Relaxed structures: P63/mmc Lu(0001) on Pnma MoGe2(001)

2 cells of Lu(0001) on 1 of MoGe2(001), with [11-20] along [010]; the film is strained by +4.5% and −1.4% in the plane and −0.8% along its normal. The learned potential PET-MAD placed the film on the substrate, for up to three pairs of terminations. DFT then relaxed up to 6 Å on each side of the interface, with the rest of the substrate held and the rest of the film rigid, and the same atoms of each slab alone.

The interface (Ge12Lu10Mo6), relaxed in r2SCAN+rVV10:
28
Lattice="3.4513 0 0 0 6.3339 0 0 0 38.4" pbc="T T F"
Ge 0.87 5.465 6.899
Ge 2.597 0.849 7.652
Ge 0.864 2.874 8.689
Mo 2.59 4.802 8.91
Mo 2.59 1.595 10.2
Ge 0.866 5.929 10.531
Ge 2.59 4.038 11.348
Ge 0.864 2.313 12.041
Ge 2.588 0.401 12.824
Mo 0.863 4.752 13.165
Mo 0.863 1.587 14.493
Ge 2.588 3.573 14.87
Ge 0.862 5.465 15.643
Ge 2.588 0.861 16.295
Ge 0.862 2.784 17.153
Mo 2.587 4.759 17.469
Mo 2.586 1.555 18.7
Ge 0.863 5.96 18.991
Lu 0.861 3.428 20.326
Lu 2.593 0.189 21.092
Lu 2.587 2.433 23.515
Lu 0.863 5.507 23.687
Lu 2.586 0.361 26.322
Lu 0.861 3.528 26.322
Lu 2.593 2.382 29.011
Lu 0.868 5.549 29.011
Lu 2.587 0.339 31.609
Lu 0.861 3.506 31.609

The strained slab of P63/mmc Lu(0001) alone (Lu10), relaxed in r2SCAN+rVV10:
10
Lattice="3.4513 0 0 0 6.3339 0 0 0 24" pbc="T T F"
Lu 2.582 0.266 6.65
Lu 0.856 3.433 6.648
Lu 2.585 2.294 9.294
Lu 0.859 5.46 9.295
Lu 2.585 0.268 12
Lu 0.859 3.435 12
Lu 2.592 2.289 14.69
Lu 0.866 5.456 14.69
Lu 2.585 0.246 17.287
Lu 0.86 3.413 17.287

The interface (Ge12Lu10Mo6), relaxed in r2SCAN+rVV10:
28
Lattice="3.4513 0 0 0 6.3339 0 0 0 38.4" pbc="T T F"
Ge 0.866 2.786 7.049
Mo 2.59 4.567 7.219
Ge 0.866 6.027 8.409
Mo 2.588 1.639 8.573
Ge 2.59 4.159 9.674
Ge 0.863 2.371 10.395
Ge 2.588 0.433 11.114
Mo 0.862 4.759 11.559
Mo 0.863 1.585 12.869
Ge 2.588 3.568 13.21
Ge 0.863 5.48 13.992
Ge 2.588 0.856 14.68
Ge 0.863 2.765 15.457
Mo 2.588 4.734 15.808
Mo 2.588 1.609 17.16
Ge 0.863 5.957 17.378
Ge 2.589 4.204 18.391
Ge 0.863 2.173 18.927
Lu 0.864 5.863 20.343
Lu 2.589 2.726 20.958
Lu 2.592 0.556 23.394
Lu 0.866 3.82 23.569
Lu 2.592 2.651 26.175
Lu 0.866 5.817 26.175
Lu 2.599 0.63 28.865
Lu 0.873 3.797 28.865
Lu 2.592 2.672 31.462
Lu 0.867 5.839 31.462
